Relaxed structures: Pm-3m LuMg(110) on R-3 La4Ti3O12(10-14)

6 cells of LuMg(110) on 2 of La4Ti3O12(10-14), with [1-10] along [20-2-1]; the film is strained by +2.9% and −0.3% in the plane and +0.0% along its normal. The learned potential PET-MAD placed the film on the substrate, for up to three pairs of terminations. DFT then relaxed up to 6 Å on each side of the interface, with the rest of the substrate held and the rest of the film rigid, and the same atoms of each slab alone.

The strained slab of Pm-3m LuMg(110) alone (30 Lu and 30 Mg atoms), relaxed in r2SCAN+rVV10:
60
Lattice="0 10.8004 0 -11.0991 0 0 0 0 24" pbc="T T F"
Mg -9.928 2.46 6.601
Mg -6.227 2.46 6.602
Mg -2.528 2.46 6.602
Mg -9.927 7.86 6.602
Mg -6.228 7.86 6.602
Mg -2.528 7.86 6.602
Lu -8.078 5.16 6.931
Lu -4.378 5.16 6.931
Lu -0.678 5.16 6.931
Lu -8.078 10.56 6.931
Lu -4.378 10.56 6.931
Lu -0.679 10.56 6.931
Lu -8.078 2.46 9.264
Lu -4.378 2.461 9.264
Lu -0.678 2.461 9.264
Lu -8.078 7.861 9.264
Lu -4.378 7.861 9.264
Lu -0.678 7.861 9.264
Mg -9.928 5.161 9.461
Mg -6.228 5.161 9.461
Mg -2.529 5.161 9.461
Mg -9.928 10.561 9.461
Mg -6.228 10.561 9.461
Mg -2.528 10.561 9.461
Mg -9.928 2.461 12.006
Mg -6.228 2.461 12.006
Mg -2.528 2.461 12.006
Lu -8.078 5.161 12.006
Lu -4.378 5.161 12.006
Lu -0.678 5.161 12.006
Mg -9.928 7.861 12.006
Mg -6.228 7.861 12.006
Mg -2.528 7.861 12.006
Lu -8.078 10.561 12.006
Lu -4.378 10.561 12.006
Lu -0.678 10.561 12.006
Mg -9.926 5.161 14.537
Mg -6.226 5.161 14.537
Mg -2.527 5.161 14.537
Mg -9.926 10.561 14.537
Mg -6.226 10.561 14.537
Mg -2.527 10.561 14.537
Lu -8.079 2.462 14.66
Lu -4.379 2.462 14.66
Lu -0.68 2.462 14.66
Lu -8.079 7.862 14.66
Lu -4.379 7.862 14.66
Lu -0.68 7.862 14.66
Lu -8.075 5.16 17.048
Lu -4.376 5.16 17.048
Lu -0.676 5.16 17.048
Lu -8.075 10.56 17.048
Lu -4.376 10.56 17.048
Lu -0.676 10.56 17.048
Mg -9.927 2.461 17.267
Mg -6.227 2.461 17.267
Mg -2.527 2.461 17.267
Mg -9.927 7.861 17.267
Mg -6.227 7.861 17.267
Mg -2.527 7.861 17.267

The interface (40 La, 30 Lu, 30 Mg, 120 O and 30 Ti atoms), relaxed in r2SCAN+rVV10:
250
Lattice="0 10.8004 0 -11.0991 0 0 0 0 46.08" pbc="T T F"
O -10.851 5.388 6.96
O -5.302 5.388 6.96
O -7.599 6.895 7.24
O -2.05 6.895 7.24
La -8.818 4.884 7.63
La -3.268 4.884 7.63
Ti -5.931 6.651 8.113
Ti -0.382 6.651 8.113
O -5.663 8.558 8.512
O -0.114 8.558 8.512
O -9.481 10.687 8.528
O -3.932 10.687 8.528
La -8.463 8.349 8.846
La -2.913 8.349 8.846
O -9.73 6.355 9.124
O -4.18 6.355 9.124
O -9.736 3.321 9.188
O -4.186 3.321 9.188
O -7.122 3.527 9.534
O -1.573 3.527 9.534
Ti -10.983 10.243 9.454
Ti -5.434 10.243 9.454
O -6.88 6.295 9.655
O -1.331 6.295 9.655
La -8.299 1.381 10.023
La -2.75 1.381 10.023
O -5.837 1.198 10.099
O -0.287 1.198 10.099
O -7.314 9.83 10.328
O -1.764 9.83 10.328
Ti -11.082 3.215 10.389
Ti -5.532 3.215 10.389
O -10.093 9.719 10.932
O -4.544 9.719 10.932
La -8.299 4.988 11.169
La -2.749 4.988 11.169
O -8.615 7.593 11.274
O -3.065 7.593 11.274
O -10.723 4.798 11.381
O -5.173 4.798 11.381
La -11.065 7.266 11.429
La -5.516 7.266 11.429
O -9.589 2.439 11.75
O -4.039 2.439 11.75
O -6.864 2.857 12.132
O -1.314 2.857 12.132
Ti -8.287 9.216 12.066
Ti -2.737 9.216 12.066
O -8.026 0.432 12.574
O -2.477 0.432 12.574
La -5.552 0.335 12.682
La -0.002 0.335 12.682
O -6.723 8.87 12.947
O -1.173 8.87 12.947
O -7.089 6.045 12.994
O -1.539 6.045 12.994
Ti -8.324 2.246 13.226
Ti -2.775 2.246 13.226
O -9.926 6.421 13.505
O -4.377 6.421 13.505
O -9.56 9.247 13.458
O -4.01 9.247 13.458
La -5.55 4.16 13.806
La 0 4.16 13.806
O -8.645 4.064 13.874
O -3.095 4.064 13.874
O -9.87 1.687 14.287
O -4.321 1.687 14.287
Ti -8.324 6.063 14.393
Ti -2.775 6.063 14.393
O -7.099 2.016 14.734
O -1.549 2.016 14.734
La -5.55 7.913 15.019
La 0 7.913 15.019
O -5.916 10.452 15.093
O -0.366 10.452 15.093
O -7.958 7.691 15.228
O -2.409 7.691 15.228
La -8.324 10.23 15.301
La -2.775 10.23 15.301
O -6.775 5.327 15.587
O -1.226 5.327 15.587
Ti -5.55 1.28 15.928
Ti 0 1.28 15.928
O -9.553 5.656 16.033
O -4.004 5.656 16.033
O -10.779 3.279 16.447
O -5.229 3.279 16.447
La -8.324 3.184 16.515
La -2.775 3.184 16.515
O -9.497 0.922 16.816
O -3.948 0.922 16.816
O -9.864 8.897 16.863
O -4.314 8.897 16.863
Ti -5.55 5.097 17.095
Ti 0 5.097 17.095
O -6.785 1.298 17.326
O -1.236 1.298 17.326
O -7.151 9.273 17.374
O -1.602 9.273 17.374
O -5.87 6.916 17.742
O -0.32 6.916 17.742
La -8.324 7.011 17.674
La -2.775 7.011 17.674
O -7.096 4.538 18.156
O -1.546 4.538 18.156
Ti -5.55 8.914 18.262
Ti 0 8.914 18.262
O -9.873 4.868 18.602
O -4.324 4.868 18.602
La -8.324 10.764 18.888
La -2.775 10.764 18.888
O -8.691 2.503 18.962
O -3.141 2.503 18.962
O -10.733 10.543 19.096
O -5.183 10.543 19.096
La -5.55 2.282 19.17
La 0 2.282 19.17
O -9.55 8.179 19.456
O -4 8.179 19.456
Ti -8.324 4.132 19.796
Ti -2.775 4.132 19.796
O -6.778 8.508 19.902
O -1.229 8.508 19.902
O -8.004 6.13 20.316
O -2.454 6.13 20.316
La -5.55 6.035 20.384
La 0 6.035 20.384
O -7.089 0.948 20.732
O -1.539 0.948 20.732
O -6.723 3.773 20.684
O -1.173 3.773 20.684
Ti -8.324 7.949 20.963
Ti -2.775 7.949 20.963
O -9.553 4.141 21.201
O -4.004 4.151 21.192
O -9.915 1.33 21.383
O -4.387 1.273 21.358
La -11.067 9.849 21.507
La -5.554 9.828 21.544
O -8.585 9.757 21.659
O -3.091 9.756 21.698
O -9.836 7.347 21.966
O -4.278 7.304 22.04
Ti -2.738 0.93 22.144
Ti -8.255 1.006 22.189
O -1.54 7.722 22.444
O -7.079 7.603 22.458
La -0.029 2.929 22.759
O -0.346 5.385 22.812
La -5.448 2.817 22.857
La -8.276 5.252 22.888
O -2.485 2.581 22.972
O -5.869 5.249 22.996
La -2.78 5.201 22.96
O -7.885 2.639 23.075
O -6.697 0.235 23.319
O -1.18 0.295 23.333
Ti -0.027 7.089 23.654
Ti -5.558 6.989 23.819
O -9.325 0.437 23.931
O -10.718 9.04 23.89
O -3.866 0.432 24.089
La -8.271 8.947 24.145
O -5.296 8.968 24.113
La -2.789 8.9 24.253
O -9.465 6.764 24.469
O -3.889 6.679 24.609
Ti -11.044 10.754 24.72
O -9.518 4.013 24.802
O -4.027 3.839 24.932
O -1.319 4.013 24.935
Ti -5.58 10.743 24.902
O -1.248 7.09 24.981
O -6.873 6.824 25.065
O -5.883 1.952 25.283
O -0.007 1.8 25.373
La -8.265 1.858 25.516
La -2.557 1.888 25.455
Ti -10.896 3.659 25.934
O -1.312 10.154 25.915
O -7.176 10.263 25.931
Ti -5.395 3.647 26.199
La -2.472 5.631 26.319
La -8.602 5.9 26.37
O -7.211 3.929 26.721
O -11.055 5.176 27.014
O -4.649 4.995 27.373
O -9.696 3.026 27.575
O -1.948 3.3 27.728
Lu -0.502 9.508 27.69
Lu -7.474 9.651 27.888
Mg -5.39 1.279 28.398
Mg -5.498 6.476 28.532
Mg -9.785 1.174 28.614
Lu -7.806 3.546 28.717
Lu -3.861 9.399 28.69
Lu -0.185 4.035 28.837
Mg -1.935 1.36 28.879
Lu -3.731 3.797 28.861
Mg -9.717 7.228 29.026
Mg -1.867 7.028 29.146
Lu -7.516 1.079 31.108
Lu -7.547 6.414 31.164
Mg -9.431 9.248 31.186
Mg -5.813 9.185 31.219
Mg -1.871 9.22 31.231
Mg -5.729 3.802 31.334
Lu -3.878 1.069 31.352
Lu -0.143 1.198 31.408
Lu -3.885 6.516 31.412
Mg -9.385 3.74 31.461
Mg -2.018 3.758 31.49
Lu -0.13 6.41 31.578
Mg -9.405 1.157 33.993
Mg -5.706 1.157 33.993
Mg -2.006 1.157 33.993
Lu -7.556 3.857 33.993
Lu -3.856 3.857 33.993
Lu -0.156 3.857 33.993
Mg -9.405 6.557 33.993
Mg -5.706 6.557 33.993
Mg -2.006 6.557 33.993
Lu -7.556 9.257 33.993
Lu -3.856 9.257 33.993
Lu -0.156 9.257 33.993
Mg -9.404 3.857 36.525
Mg -5.704 3.857 36.525
Mg -2.004 3.857 36.525
Mg -9.404 9.257 36.525
Mg -5.704 9.257 36.525
Mg -2.004 9.257 36.525
Lu -7.557 1.158 36.648
Lu -3.857 1.158 36.648
Lu -0.157 1.158 36.648
Lu -7.557 6.558 36.648
Lu -3.857 6.558 36.648
Lu -0.157 6.558 36.648
Lu -7.553 3.856 39.035
Lu -3.853 3.856 39.035
Lu -0.154 3.856 39.035
Lu -7.553 9.256 39.035
Lu -3.853 9.256 39.035
Lu -0.154 9.256 39.035
Mg -9.404 1.157 39.254
Mg -5.704 1.157 39.254
Mg -2.005 1.157 39.254
Mg -9.404 6.557 39.254
Mg -5.704 6.557 39.254
Mg -2.005 6.557 39.254
